Relaxed structures from a DFT study of an O vacancy near the interface of amorphous ZrO2 on amorphous Al2O3

They can include metastable forms and reference structures, such as a clean host or a free molecule. Learned potentials proposed many of the starting structures, and made any amorphous part.

A periodic cell (Al52O157Zr40, charge +2), relaxed in r2SCAN:
249
Lattice="11 0 0 0 11 0 0 0 23.5601" pbc="T T T"
O 0.701 4.512 0.108
Zr 0.009 6.542 0.178
Zr 1.11 9.472 0.295
Zr 4.602 2.241 0.423
O 2.315 0.139 0.513
O 9.595 3.086 0.509
O 3.833 5.367 0.502
O 6.944 7.183 0.523
Zr 8.092 1.794 0.783
O 9.876 8.17 1.004
Zr 7.919 8.864 1.018
Zr 4.408 9.998 1.044
O 1.363 7.642 1.45
O 4.299 7.74 1.45
O 8.503 10.913 1.383
O 0.837 1.915 1.627
O 7.444 4.945 1.568
O 6.218 9.776 1.78
Zr 5.4 5.74 1.895
O 4.292 1.031 1.992
O 4.993 3.63 2.039
Zr 10.989 3.768 2.135
O 10.191 5.749 2.087
O 0.59 9.963 2.252
O 6.941 1.611 2.573
Zr 2.022 0.587 2.746
O 3.204 9.812 2.719
Zr 10.651 8.177 2.916
O 1.662 4.27 2.998
O 8.47 8.962 3.092
Zr 8.363 5.346 3.343
Zr 2.989 7.867 3.284
O 3.959 6.09 3.389
O 6.692 6.678 3.37
Zr 7.424 10.773 3.373
Zr 5.186 2.316 3.596
O 9.537 3.579 3.608
O 1.216 7.063 3.948
O 3.3 1.546 4.133
O 7.004 3.935 4.206
O 9.027 0.694 4.258
O 9.452 6.987 4.324
O 0.972 0.748 4.477
Zr 2.722 4.838 4.54
O 6.088 9.612 4.481
O 4.46 3.835 4.733
O 10.989 9.053 4.819
Zr 7.503 7.946 4.865
Zr 8.375 2.508 5.048
O 6.477 1.506 5.207
O 3.47 8.285 5.24
Zr 10.41 10.823 5.536
O 1.751 3.352 5.638
O 7.59 6.015 5.723
O 8.576 9.54 5.738
Zr 0.119 7.161 5.769
Zr 2.358 1.395 5.976
Zr 5.942 4.707 5.953
O 1.712 5.844 6.075
Zr 4.837 9.465 6.155
O 10.077 1.984 6.295
O 4.192 0.428 6.387
O 10.254 5.39 6.433
O 4.27 5.852 6.445
O 6.494 8.299 6.648
O 7.769 3.54 6.721
O 1.373 10.823 6.784
O 4.958 3.25 7.197
Zr 0.744 4.152 7.219
O 1.07 8.067 7.34
Zr 5.851 1.403 7.458
Zr 2.97 6.922 7.459
Zr 8.51 5.364 7.591
O 10.015 10.441 7.599
O 7.859 0.766 7.651
Zr 7.929 9.525 7.661
O 1.617 2.338 7.939
O 9.041 7.544 7.907
O 6.451 5.379 7.997
O 3.738 8.753 7.957
O 5.896 10.318 7.986
Zr 9.605 1.59 8.257
O 10.044 3.765 8.438
Zr 0.827 9.847 8.434
O 1.538 5.596 8.532
Zr 5.15 4.256 8.975
O 4.196 1.072 9.062
O 6.293 2.514 9.24
O 3.949 6.207 9.405
Zr 4.38 10.031 9.514
O 0.061 0.712 9.552
O 8.638 5.632 9.633
O 3.256 3.669 9.666
O 8.61 9.491 9.666
O 2.284 10.546 9.741
Zr 2.232 1.722 9.808
Zr 9.534 7.49 9.967
O 9.001 2.164 10.129
O 0.419 8.493 10.106
O 5.902 8.507 10.166
Zr 2.159 5.183 10.378
O 0.93 3.599 10.628
Zr 9.604 4.071 10.625
O 5.718 10.896 10.93
Zr 5.534 1.89 11.021
O 5.506 4.172 11.05
O 10.728 5.995 11.09
Zr 4.726 7.158 11.05
O 3.482 8.773 11.114
Zr 7.354 9.685 11.252
Zr 10.168 0.908 11.472
O 3.619 1.757 11.49
O 8.517 7.873 11.641
O 1.252 1.392 11.839
Zr 1.496 9.01 11.8
O 8.194 0.428 11.957
O 3.092 6.138 12.004
O 8.246 4.422 12.126
O 6.276 6.522 12.229
O 10.201 2.794 12.279
Al 6.539 4.745 12.303
O 10.887 10.106 12.327
Al 0.914 3.17 12.4
O 6.403 2.187 12.873
Al 10.781 6.235 12.867
Al 2.721 1.255 12.955
O 1.07 7.486 13.067
O 0.763 4.799 13.208
Al 7.614 7.348 13.153
O 7.011 9.1 13.192
O 2.099 10.449 13.408
Al 8.072 1.409 13.512
O 2.241 2.915 13.582
O 9.133 6.278 13.677
O 4.223 0.637 13.797
O 9.797 0.796 13.843
Al 2.747 6.599 13.765
O 3.56 8.213 14.044
O 6.622 4.619 14.066
Al 0.267 10.726 14.097
Al 8.404 4.579 14.191
Al 5.577 1.585 14.348
O 8.621 2.849 14.468
O 4.376 5.872 14.515
Al 3.593 10.025 14.454
O 6.979 0.521 14.679
Al 6.842 9.754 14.835
Al 1.525 4.11 14.863
O 6.782 7.29 14.893
O 0.843 1.217 15.07
Al 10.2 2.156 15.095
Al 4.918 7.544 15.117
O 1.969 5.856 15.243
Al 5.364 4.633 15.285
O 5.172 9.488 15.394
O 10.783 9.661 15.402
O 5.167 2.829 15.545
O 10.809 3.87 15.47
O 8.19 9.204 15.829
O 8.412 5.227 15.974
O 3.046 10.81 15.956
Al 8.177 7.337 16.095
Al 2.157 1.35 16.24
O 2.356 3.202 16.185
O 9.95 7.107 16.377
O 9.619 1.238 16.492
Al 10.216 5.214 16.62
Al 9.288 10.437 16.558
Al 0.03 8.474 16.693
O 4.295 7.327 16.77
O 5.805 4.908 17.033
Al 2.247 6.277 16.99
Al 4.29 10.332 17.213
Al 5.465 2.415 17.319
O 1.609 7.946 17.337
O 5.278 0.736 17.479
O 7.208 2.87 17.516
Al 7.595 4.682 17.497
O 0.687 5.542 17.543
Al 8.478 1.682 17.733
O 7.32 7.154 17.655
O 7.978 0.005 17.781
O 10.313 9.707 17.82
O 2.432 1.546 17.944
Al 2.492 3.396 17.975
Al 5.568 7.609 17.95
O 9.545 4.387 18.106
O 3.146 5.192 18.08
O 5.484 9.332 18.163
O 2.928 10.086 18.411
O 4.353 3.164 18.561
Al 4.852 4.974 18.617
Al 6.824 10.262 18.847
Al 2.085 8.669 18.889
O 1.111 3.565 19.127
Al 0.098 5.071 19.223
O 7.566 5.128 19.244
O 9.1 2.055 19.307
O 5.268 6.586 19.323
Al 7.985 6.976 19.425
Al 10.638 10.385 19.427
Al 2.615 0.523 19.462
O 9.715 6.856 19.643
O 7.626 8.868 19.635
O 0.792 0.646 19.744
Al 8.763 3.837 19.761
O 0.634 8.994 19.852
O 1.069 6.23 20.235
O 2.999 7.921 20.174
O 6.639 0.429 20.25
Al 0.913 2.328 20.376
O 5.28 4.426 20.421
O 2.674 2.021 20.475
Al 3.908 3.224 20.589
Al 10.962 7.562 20.619
O 9.386 10.775 20.574
Al 8.21 1.27 20.689
O 10.204 4.227 20.73
O 3.681 10.655 20.772
O 7.771 3.023 21.019
Al 2.65 6.317 21.023
Al 5.727 6.069 21.108
O 7.245 6.988 21.138
Al 7.2 8.726 21.336
Al 3.927 8.908 21.349
Al 5.227 0.298 21.438
O 2.929 4.545 21.362
O 4.998 2.225 21.602
O 5.618 9.383 21.656
Al 6.325 3.452 21.818
O 4.349 6.95 21.889
O 0.391 2.407 22.091
O 0.067 8.082 22.326
Al 9.453 10.62 22.327
O 8.398 1.013 22.474
Al 10.303 3.855 22.536
O 6.382 5.065 22.524
O 8.316 9.286 22.581
O 1.999 6.404 22.754
O 9.377 5.507 22.93
O 3.126 8.892 23.047
O 0.01 10.949 23.044
Al 2.477 4.551 23.133
O 5.085 0.345 23.231
O 2.728 2.776 23.441
Al 1.242 1.528 23.452
O 6.534 2.72 23.496
Al 7.706 5.692 23.491
Al 3.504 7.09 23.521

A periodic cell (Al52O157Zr40), relaxed in r2SCAN:
249
Lattice="11 0 0 0 11 0 0 0 23.5601" pbc="T T T"
O 0.691 4.51 0.13
Zr 0.007 6.559 0.149
Al 3.267 7.134 0.069
Zr 4.608 2.251 0.411
Zr 1.097 9.466 0.375
O 9.593 3.091 0.507
O 3.71 5.406 0.535
O 7.073 7.247 0.509
O 2.295 0.149 0.565
Zr 8.112 1.786 0.814
O 10.084 8.288 1.042
Zr 4.469 9.98 1.033
Zr 8.024 8.913 1.06
O 1.654 7.548 1.254
O 4.364 7.766 1.403
O 8.588 10.932 1.406
O 7.422 4.972 1.587
O 0.84 1.941 1.657
O 6.298 9.816 1.757
Zr 5.332 5.782 1.869
O 4.325 1.068 1.981
O 4.986 3.662 1.99
O 10.208 5.864 2.105
Zr 10.995 3.807 2.156
O 0.753 9.802 2.387
O 6.947 1.605 2.579
O 3.322 9.864 2.7
Zr 2.075 0.593 2.758
O 1.6 4.312 3.087
Zr 10.63 8.038 3.051
O 8.483 8.931 3.114
Zr 2.959 7.919 3.238
Zr 8.268 5.327 3.395
O 3.924 6.131 3.363
O 6.63 6.692 3.37
Zr 7.408 10.774 3.456
Zr 5.177 2.378 3.578
O 9.483 3.592 3.566
O 1.241 7.051 3.895
O 3.295 1.584 4.113
O 9.069 0.723 4.191
O 6.933 3.909 4.21
O 9.371 6.944 4.39
O 0.979 0.746 4.468
O 6.04 9.552 4.455
Zr 2.653 4.999 4.623
O 4.396 3.902 4.683
Zr 7.439 7.936 4.871
Zr 8.35 2.494 5.022
O 10.89 8.953 4.956
O 6.492 1.415 5.132
O 3.423 8.381 5.145
Zr 10.407 10.825 5.513
O 8.456 9.664 5.644
O 1.82 3.401 5.667
O 7.495 5.97 5.708
Zr 2.346 1.409 5.974
Zr 5.795 4.75 5.984
Zr 10.856 7.143 6.069
Zr 4.761 9.44 6.147
O 1.555 5.923 6.159
O 4.164 0.415 6.281
O 10.024 1.957 6.275
O 10.153 5.168 6.3
O 4.126 5.875 6.448
O 7.678 3.446 6.714
O 6.491 8.306 6.665
O 1.327 10.843 6.769
O 4.841 3.239 7.181
Zr 0.714 4.128 7.223
Zr 5.768 1.42 7.422
Zr 8.456 5.238 7.547
O 1.053 8.09 7.452
O 9.335 7.341 7.647
Zr 7.824 9.681 7.581
O 9.943 10.451 7.563
O 7.796 0.8 7.658
Zr 2.815 6.908 7.686
O 1.519 2.303 7.915
O 5.831 10.361 7.93
O 6.394 5.299 7.988
O 3.739 8.752 7.967
Zr 9.57 1.603 8.256
O 9.974 3.733 8.425
Zr 0.773 9.88 8.45
O 1.507 5.454 8.555
O 3.979 1.001 8.872
Zr 5.043 4.219 9.022
O 6.163 2.436 9.222
O 4.04 6.095 9.444
O 0.001 0.71 9.536
O 8.454 9.325 9.507
Zr 4.325 10.047 9.523
O 8.606 5.605 9.579
O 3.183 3.648 9.746
Zr 2.249 1.792 9.775
Zr 9.493 7.459 9.903
O 2.204 10.419 9.854
O 8.945 2.168 10.134
O 5.848 8.518 10.132
O 0.143 8.665 10.052
Zr 2.079 5.371 10.532
O 0.785 3.703 10.619
Zr 9.61 4.055 10.613
O 5.817 10.957 10.721
Zr 5.636 1.907 11.113
O 5.576 4.09 11.069
O 10.692 6.08 11.082
Zr 4.596 7.239 11.059
Zr 7.317 9.643 11.187
O 3.661 9.015 11.37
Zr 10.19 0.868 11.474
O 3.717 1.633 11.45
O 8.492 7.868 11.6
Zr 1.563 8.988 11.576
O 1.299 1.448 11.756
O 8.211 0.374 11.944
O 8.265 4.461 12.151
O 3.222 6.026 12.155
O 6.229 6.561 12.213
O 10.186 2.743 12.295
Al 6.547 4.818 12.287
O 10.941 10.114 12.307
Al 0.898 3.184 12.353
Al 2.752 1.241 12.908
O 6.477 2.154 12.945
Al 10.793 6.3 12.86
O 1.138 7.486 13.025
Al 7.595 7.365 13.124
O 0.736 4.814 13.173
O 6.986 9.113 13.161
O 2.128 10.487 13.395
Al 8.116 1.367 13.525
O 2.235 2.913 13.539
O 9.136 6.326 13.682
O 4.261 0.658 13.816
Al 2.745 6.641 13.794
O 9.816 0.753 13.866
O 6.637 4.645 14.052
Al 8.424 4.57 14.145
O 3.564 8.223 14.135
Al 0.326 10.691 14.062
Al 5.625 1.558 14.407
Al 3.591 10.038 14.432
O 8.646 2.839 14.474
O 4.393 5.893 14.623
O 7.029 0.487 14.715
Al 1.543 4.102 14.826
Al 6.865 9.716 14.831
O 6.792 7.335 14.901
O 0.86 1.211 15.071
Al 10.228 2.138 15.086
O 1.963 5.848 15.239
Al 4.923 7.558 15.171
Al 5.404 4.646 15.296
O 5.196 9.511 15.434
O 10.825 9.653 15.397
O 10.835 3.86 15.455
O 5.21 2.849 15.552
O 8.234 9.196 15.821
O 3.058 10.803 15.949
O 8.432 5.226 15.962
Al 8.204 7.329 16.089
Al 2.186 1.345 16.222
O 2.384 3.202 16.165
O 9.979 7.095 16.383
O 9.644 1.238 16.503
Al 9.327 10.436 16.537
Al 10.24 5.199 16.598
Al 0.057 8.466 16.683
O 4.323 7.371 16.834
Al 2.258 6.258 16.983
O 5.846 4.905 17.052
Al 4.345 10.319 17.17
Al 5.49 2.433 17.319
O 1.627 7.927 17.331
O 5.279 0.761 17.414
O 7.237 2.86 17.52
Al 7.637 4.665 17.492
O 0.713 5.506 17.527
Al 8.501 1.668 17.742
O 7.35 7.174 17.668
O 10.342 9.704 17.813
O 8.017 10.986 17.8
O 2.462 1.551 17.931
Al 2.515 3.394 17.959
Al 5.606 7.639 17.992
O 9.57 4.374 18.095
O 3.182 5.186 18.068
O 5.541 9.365 18.191
O 2.972 10.078 18.384
O 4.388 3.172 18.581
Al 4.893 4.991 18.63
Al 2.128 8.664 18.869
Al 6.9 10.233 18.895
O 1.14 3.549 19.129
Al 0.126 5.054 19.206
O 7.595 5.118 19.234
O 9.106 2.065 19.32
Al 2.66 0.509 19.441
O 5.301 6.597 19.353
Al 7.995 6.955 19.447
Al 10.674 10.38 19.42
O 9.728 6.845 19.641
O 0.833 0.637 19.735
O 7.661 8.84 19.697
Al 8.79 3.843 19.768
O 0.671 8.989 19.832
O 1.114 6.242 20.15
O 3.039 7.92 20.152
O 6.675 0.426 20.262
Al 0.966 2.311 20.383
O 5.321 4.441 20.444
O 2.72 2.003 20.466
Al 3.951 3.216 20.568
Al 10.995 7.551 20.587
O 9.425 10.79 20.567
Al 8.234 1.284 20.711
O 10.23 4.246 20.73
O 3.722 10.635 20.752
Al 2.677 6.311 20.993
O 7.809 3.05 21.052
Al 5.692 6.085 21.175
O 7.25 6.948 21.171
O 2.956 4.527 21.332
Al 5.249 0.287 21.435
Al 7.226 8.686 21.403
Al 3.94 8.88 21.377
O 5.039 2.225 21.583
O 5.641 9.363 21.688
Al 6.349 3.466 21.843
O 4.298 6.954 21.932
O 0.406 2.408 22.087
O 0.031 8.066 22.29
Al 9.49 10.627 22.321
O 8.421 1.008 22.483
Al 10.306 3.852 22.543
O 6.34 5.073 22.598
O 1.922 6.352 22.642
O 8.373 9.287 22.593
O 9.376 5.5 22.937
O 3.085 8.927 23.032
Al 2.455 4.546 23.1
O 0.028 10.958 23.069
O 5.078 0.352 23.215
O 2.725 2.774 23.423
Al 1.234 1.53 23.482
O 6.555 2.703 23.499
Al 7.712 5.703 23.518

A periodic cell (Al52O157Zr40, charge -2), relaxed in r2SCAN:
249
Lattice="11 0 0 0 11 0 0 0 23.5601" pbc="T T T"
O 0.715 4.505 0.124
Al 3.289 7.128 0.063
Zr 0.033 6.555 0.158
Zr 4.631 2.248 0.412
Zr 1.118 9.46 0.373
O 2.313 0.144 0.55
O 9.612 3.094 0.505
O 3.734 5.396 0.52
O 7.104 7.243 0.503
Zr 8.134 1.779 0.811
O 10.104 8.276 1.046
Zr 4.49 9.972 1.026
Zr 8.045 8.916 1.069
O 1.69 7.545 1.23
O 4.397 7.755 1.389
O 8.635 10.922 1.353
O 0.856 1.936 1.647
O 7.446 4.961 1.592
O 6.319 9.82 1.754
Zr 5.36 5.767 1.862
O 4.333 1.053 1.968
O 5.004 3.644 1.98
O 10.239 5.854 2.099
Zr 0.014 3.806 2.159
O 0.758 9.805 2.372
O 6.95 1.579 2.526
O 3.325 9.846 2.672
Zr 2.079 0.579 2.755
O 1.628 4.305 3.064
Zr 10.645 8.035 3.063
O 8.495 8.937 3.113
Zr 2.995 7.9 3.234
O 3.95 6.102 3.343
O 6.644 6.692 3.344
Zr 8.279 5.321 3.423
Zr 7.406 10.775 3.488
Zr 5.193 2.335 3.57
O 9.502 3.584 3.567
O 1.266 7.061 3.856
O 3.311 1.535 4.109
O 9.099 0.715 4.158
O 6.943 3.879 4.191
O 9.389 6.94 4.378
O 6.04 9.532 4.448
O 0.977 0.726 4.451
Zr 2.692 4.966 4.623
O 4.416 3.845 4.674
Zr 7.447 7.932 4.864
O 6.535 1.353 5.04
Zr 8.37 2.47 5.014
O 10.897 8.936 4.965
O 3.442 8.381 5.122
Zr 10.407 10.809 5.527
O 1.837 3.364 5.635
O 7.525 5.943 5.643
O 8.448 9.678 5.627
Zr 2.337 1.371 5.978
Zr 5.827 4.713 5.961
O 1.568 5.898 6.107
Zr 10.881 7.129 6.092
Zr 4.765 9.432 6.171
O 4.153 0.408 6.302
O 10.026 1.933 6.273
O 10.166 5.139 6.267
O 4.135 5.859 6.335
O 7.7 3.435 6.687
O 6.505 8.28 6.652
O 1.282 10.825 6.755
O 4.878 3.258 7.194
Zr 0.715 4.093 7.191
Zr 5.726 1.411 7.536
Zr 8.486 5.224 7.534
O 1.088 8.065 7.457
O 9.355 7.299 7.628
Zr 7.812 9.681 7.584
O 9.917 10.436 7.574
O 7.771 0.8 7.665
Zr 2.89 6.847 7.655
O 1.546 2.275 7.903
O 6.426 5.323 7.916
O 3.732 8.733 7.938
O 5.831 10.325 7.913
Zr 9.549 1.596 8.273
O 9.984 3.715 8.419
O 1.462 5.449 8.475
Zr 0.751 9.845 8.477
O 4.046 1.016 8.907
Zr 5.094 4.29 9.038
O 6.209 2.478 9.232
O 4.05 6.101 9.278
O 10.979 0.702 9.533
O 8.384 9.265 9.495
O 8.584 5.568 9.561
Zr 4.335 9.997 9.57
O 3.238 3.613 9.689
Zr 2.255 1.768 9.785
O 2.209 10.456 9.767
Zr 9.461 7.436 9.943
O 0.068 8.679 10.05
O 8.919 2.164 10.124
O 5.754 8.526 10.198
Zr 2.151 5.331 10.417
O 2.275 7.373 10.453
O 5.878 0.012 10.633
O 0.822 3.672 10.637
Zr 9.61 4.045 10.626
Zr 5.619 1.921 11.099
O 5.586 4.09 11.07
O 10.595 6.052 11.118
Zr 4.315 7.207 11.227
Zr 7.219 9.572 11.181
O 3.677 9.223 11.447
Zr 10.179 0.808 11.477
O 3.703 1.637 11.464
O 8.437 7.836 11.622
Zr 1.61 8.924 11.649
O 1.295 1.419 11.762
O 8.225 0.32 11.962
O 8.242 4.454 12.158
O 10.166 2.698 12.276
Al 6.518 4.84 12.303
O 6.146 6.554 12.273
O 10.948 10.108 12.337
Al 0.874 3.171 12.361
Al 2.737 1.228 12.916
O 6.479 2.12 12.935
Al 10.726 6.285 12.89
Al 7.516 7.353 13.145
O 0.981 7.514 13.134
O 0.62 4.771 13.226
O 6.934 9.106 13.189
Al 8.122 1.335 13.518
O 2.209 2.904 13.548
O 2.111 10.501 13.46
O 9.058 6.319 13.722
Al 2.704 6.673 13.695
O 4.263 0.65 13.815
O 9.812 0.739 13.904
O 6.619 4.596 14.069
Al 8.403 4.553 14.142
Al 0.32 10.681 14.077
O 3.493 8.249 14.3
Al 5.634 1.542 14.397
O 8.649 2.825 14.476
Al 3.58 10.051 14.474
O 7.029 0.474 14.734
O 4.406 5.867 14.72
Al 1.53 4.128 14.817
O 6.756 7.345 14.948
Al 6.853 9.696 14.858
O 0.854 1.21 15.104
Al 10.228 2.131 15.103
O 1.956 5.861 15.226
Al 4.875 7.528 15.224
Al 5.407 4.609 15.329
O 10.817 9.66 15.43
O 10.84 3.835 15.511
O 5.197 9.532 15.511
O 5.23 2.796 15.598
O 8.236 9.185 15.84
O 8.429 5.206 15.986
O 3.107 10.875 15.981
Al 8.2 7.311 16.085
Al 2.19 1.379 16.227
O 2.396 3.225 16.165
O 9.974 7.081 16.399
O 9.655 1.23 16.525
Al 9.34 10.425 16.541
Al 10.254 5.192 16.608
Al 0.056 8.45 16.689
O 4.294 7.357 16.901
Al 2.293 6.268 16.956
O 5.857 4.877 17.087
Al 4.372 10.319 17.186
O 1.625 7.924 17.338
Al 5.512 2.406 17.366
Al 7.644 4.663 17.515
O 0.735 5.508 17.532
O 5.322 0.735 17.574
O 7.257 2.851 17.566
O 7.352 7.161 17.68
Al 8.523 1.658 17.762
O 10.339 9.683 17.832
O 8.03 10.983 17.813
O 2.469 1.573 17.94
Al 2.514 3.414 17.956
Al 5.611 7.625 18.015
O 9.595 4.379 18.12
O 3.188 5.185 18.08
O 5.532 9.34 18.229
O 2.973 10.08 18.382
O 4.393 3.168 18.606
Al 4.894 4.983 18.642
Al 2.143 8.659 18.864
Al 6.88 10.254 18.888
O 1.152 3.55 19.142
Al 0.146 5.057 19.205
O 9.148 2.059 19.333
O 7.62 5.124 19.255
Al 2.675 0.511 19.433
O 5.311 6.58 19.373
Al 8.012 6.967 19.448
Al 10.687 10.37 19.426
O 0.845 0.633 19.729
O 9.742 6.865 19.653
O 7.664 8.855 19.69
Al 8.813 3.843 19.776
O 0.697 8.99 19.846
O 3.058 7.917 20.147
O 1.128 6.242 20.154
O 6.698 0.424 20.28
Al 0.976 2.302 20.383
O 2.728 1.99 20.481
O 5.341 4.431 20.458
Al 3.963 3.204 20.564
Al 0.016 7.554 20.597
O 9.447 10.781 20.581
Al 8.259 1.277 20.712
O 10.247 4.253 20.742
O 3.743 10.632 20.745
O 7.819 3.042 21.038
Al 2.698 6.306 20.986
Al 5.719 6.08 21.179
O 7.266 6.959 21.167
O 2.971 4.521 21.321
Al 5.265 0.286 21.435
Al 7.244 8.696 21.396
Al 3.959 8.877 21.371
O 5.053 2.217 21.579
O 5.655 9.36 21.69
Al 6.364 3.462 21.837
O 4.319 6.947 21.928
O 0.422 2.405 22.086
O 0.056 8.066 22.297
Al 9.502 10.626 22.338
O 8.446 1.017 22.476
Al 10.329 3.853 22.548
O 6.376 5.071 22.597
O 1.944 6.345 22.633
O 8.389 9.283 22.591
O 9.4 5.5 22.939
O 3.109 8.922 23.021
Al 2.475 4.54 23.093
O 0.053 10.954 23.058
O 5.101 0.347 23.212
O 2.747 2.768 23.414
Al 1.255 1.524 23.476
O 6.575 2.697 23.484
Al 7.742 5.696 23.532

A periodic cell (Al52O157Zr40, charge -2), relaxed in r2SCAN:
249
Lattice="11 0 0 0 11 0 0 0 23.5601" pbc="T T T"
O 0.724 4.484 0.13
Al 3.291 7.113 0.085
Zr 0.045 6.537 0.168
Zr 4.637 2.215 0.403
Zr 1.121 9.435 0.401
O 9.618 3.077 0.503
O 3.739 5.378 0.528
O 7.128 7.243 0.473
O 2.318 0.115 0.573
Zr 8.142 1.76 0.815
Zr 4.497 9.949 1.048
O 10.135 8.252 1.074
Zr 8.074 8.895 1.074
O 1.708 7.525 1.242
O 8.654 10.9 1.325
O 4.407 7.734 1.411
O 0.857 1.911 1.642
O 7.449 4.956 1.59
O 6.335 9.802 1.748
Zr 5.358 5.733 1.873
O 4.34 1.026 1.971
O 5.003 3.611 1.968
O 10.256 5.836 2.12
Zr 0.017 3.774 2.158
O 0.771 9.779 2.404
O 6.956 1.552 2.526
O 3.347 9.824 2.718
Zr 2.072 0.553 2.767
O 1.632 4.268 3.065
Zr 10.684 7.971 3.104
O 8.495 8.916 3.115
O 6.657 6.691 3.326
Zr 3.05 7.876 3.29
Zr 8.284 5.308 3.428
O 3.972 6.071 3.362
O 9.489 3.559 3.545
Zr 7.411 10.74 3.487
Zr 5.182 2.306 3.558
O 1.341 6.999 3.861
O 9.11 0.695 4.092
O 3.304 1.506 4.115
O 6.919 3.852 4.153
O 0.956 0.761 4.444
O 9.383 6.929 4.386
O 6.007 9.505 4.431
Zr 2.637 4.957 4.648
O 4.369 3.803 4.651
Zr 7.438 7.912 4.863
O 6.538 1.31 5.036
Zr 8.368 2.427 4.973
O 10.902 8.885 4.99
O 3.446 8.328 5.239
Zr 10.408 10.796 5.496
O 7.5 5.91 5.61
O 8.418 9.708 5.591
O 1.777 3.419 5.682
Zr 5.823 4.644 5.907
Zr 2.316 1.437 5.982
O 9.938 1.839 6.236
O 10.104 5.153 6.227
O 4.157 5.845 6.223
O 1.539 5.923 6.214
Zr 10.804 7.132 6.226
Zr 4.795 9.507 6.173
O 4.148 0.463 6.351
O 7.606 3.391 6.645
O 6.492 8.291 6.644
O 1.288 10.87 6.736
O 4.836 3.239 7.173
Zr 0.69 4.232 7.309
Zr 3.015 6.957 7.422
O 1.151 8.121 7.449
Zr 5.789 1.451 7.537
Zr 8.441 5.167 7.507
O 9.95 10.383 7.545
O 9.218 7.398 7.571
Zr 7.849 9.641 7.58
O 7.799 0.769 7.736
O 1.481 2.304 7.92
O 6.36 5.318 7.861
O 5.855 10.347 7.915
O 3.794 8.803 7.981
Zr 9.584 1.556 8.27
O 9.852 3.639 8.339
Zr 0.8 9.871 8.461
O 0.203 5.817 8.723
O 4.165 1.106 8.98
Zr 5.018 4.301 8.993
O 6.261 2.582 9.216
O 4.024 6.173 9.305
O 10.992 0.677 9.544
O 8.48 5.563 9.528
O 8.434 9.235 9.478
O 3.152 3.674 9.62
Zr 4.364 10.075 9.569
O 2.272 10.555 9.698
Zr 2.242 1.809 9.771
Zr 1.842 5.426 9.903
Zr 9.563 7.345 9.854
O 8.956 2.139 10.142
O 0.133 8.688 10.059
O 5.764 8.541 10.261
O 0.785 3.714 10.535
Zr 9.56 4.089 10.57
O 2.243 7.255 10.621
O 5.915 0.006 10.68
Zr 5.605 1.938 11.041
O 5.463 4.132 11.06
Zr 4.352 7.277 11.09
O 10.49 6.01 11.198
Zr 7.344 9.594 11.175
O 3.603 9.163 11.416
Zr 10.19 0.92 11.475
O 3.701 1.666 11.461
O 8.479 7.822 11.564
O 1.299 1.5 11.737
Zr 1.494 8.918 11.708
O 8.249 0.337 11.962
O 8.178 4.44 12.112
O 6.149 6.584 12.207
O 10.2 2.813 12.262
Al 0.915 3.295 12.305
Al 6.468 4.859 12.257
O 10.931 10.171 12.312
Al 2.726 1.272 12.907
O 6.455 2.122 12.897
Al 10.727 6.298 12.92
Al 7.548 7.35 13.079
O 0.9 7.607 13.101
O 7.011 9.109 13.17
O 0.657 4.823 13.26
O 2.1 10.509 13.425
Al 8.105 1.357 13.501
O 2.218 2.946 13.53
O 9.044 6.307 13.714
O 4.231 0.672 13.827
Al 2.959 6.554 13.762
O 9.823 0.796 13.869
O 6.596 4.623 14.03
Al 8.377 4.56 14.09
Al 0.311 10.716 14.064
O 3.535 8.248 14.269
Al 5.623 1.555 14.372
O 8.63 2.845 14.457
Al 3.567 10.056 14.454
O 7.024 0.486 14.707
O 4.451 5.908 14.744
Al 1.529 4.126 14.817
Al 6.882 9.704 14.833
O 6.772 7.363 14.928
O 0.86 1.223 15.09
Al 10.224 2.156 15.083
O 2.012 5.848 15.232
Al 4.931 7.598 15.244
Al 5.437 4.622 15.331
O 10.815 9.681 15.412
O 10.84 3.84 15.51
O 5.221 9.546 15.487
O 5.242 2.821 15.574
O 8.245 9.195 15.841
O 8.419 5.214 15.976
O 3.081 10.832 15.978
Al 8.208 7.311 16.068
Al 2.193 1.362 16.224
O 2.397 3.212 16.163
O 9.988 7.086 16.37
O 9.642 1.238 16.498
Al 9.347 10.432 16.54
Al 10.242 5.191 16.598
Al 0.067 8.462 16.666
O 4.336 7.401 16.906
Al 2.27 6.257 16.965
O 5.864 4.883 17.086
Al 4.38 10.31 17.177
Al 5.51 2.418 17.342
O 1.631 7.923 17.331
O 5.297 0.752 17.507
Al 7.653 4.66 17.513
O 0.721 5.508 17.528
O 7.256 2.851 17.557
O 7.375 7.164 17.68
Al 8.525 1.662 17.754
O 10.358 9.689 17.822
O 8.045 10.983 17.821
O 2.468 1.558 17.937
Al 2.521 3.401 17.953
Al 5.641 7.64 18.032
O 9.587 4.37 18.108
O 3.19 5.19 18.073
O 5.567 9.361 18.232
O 2.993 10.066 18.388
O 4.392 3.171 18.593
Al 4.895 4.988 18.639
Al 2.153 8.648 18.865
Al 6.929 10.229 18.912
O 1.155 3.547 19.136
Al 0.142 5.056 19.208
O 9.153 2.054 19.326
O 7.624 5.115 19.254
Al 2.684 0.499 19.434
O 5.324 6.58 19.375
Al 10.697 10.361 19.426
Al 8.032 6.947 19.45
O 9.766 6.829 19.648
O 0.855 0.621 19.732
O 7.7 8.83 19.705
Al 8.816 3.833 19.773
O 0.7 8.974 19.841
O 1.143 6.228 20.157
O 3.063 7.907 20.156
O 6.711 0.413 20.279
Al 0.985 2.296 20.378
O 2.737 1.985 20.471
O 5.345 4.422 20.451
Al 3.973 3.195 20.562
Al 0.03 7.537 20.602
O 9.457 10.776 20.579
Al 8.271 1.27 20.71
O 10.251 4.237 20.74
O 3.746 10.62 20.754
O 7.822 3.032 21.033
Al 2.709 6.294 20.997
Al 5.728 6.066 21.181
O 7.283 6.933 21.167
O 2.981 4.506 21.328
Al 5.276 0.264 21.434
Al 7.262 8.667 21.413
Al 3.967 8.862 21.382
O 5.059 2.201 21.577
O 5.671 9.341 21.672
Al 6.371 3.445 21.839
O 4.328 6.931 21.933
O 0.431 2.389 22.084
O 0.061 8.041 22.304
Al 9.514 10.62 22.341
O 8.46 1.012 22.471
Al 10.337 3.836 22.549
O 6.381 5.053 22.598
O 1.953 6.327 22.642
O 8.415 9.268 22.589
O 9.412 5.482 22.946
O 3.124 8.904 23.037
Al 2.484 4.519 23.099
O 0.072 10.933 23.056
O 5.102 0.315 23.212
O 2.753 2.743 23.413
Al 1.259 1.495 23.475
O 6.581 2.673 23.482
Al 7.748 5.684 23.529
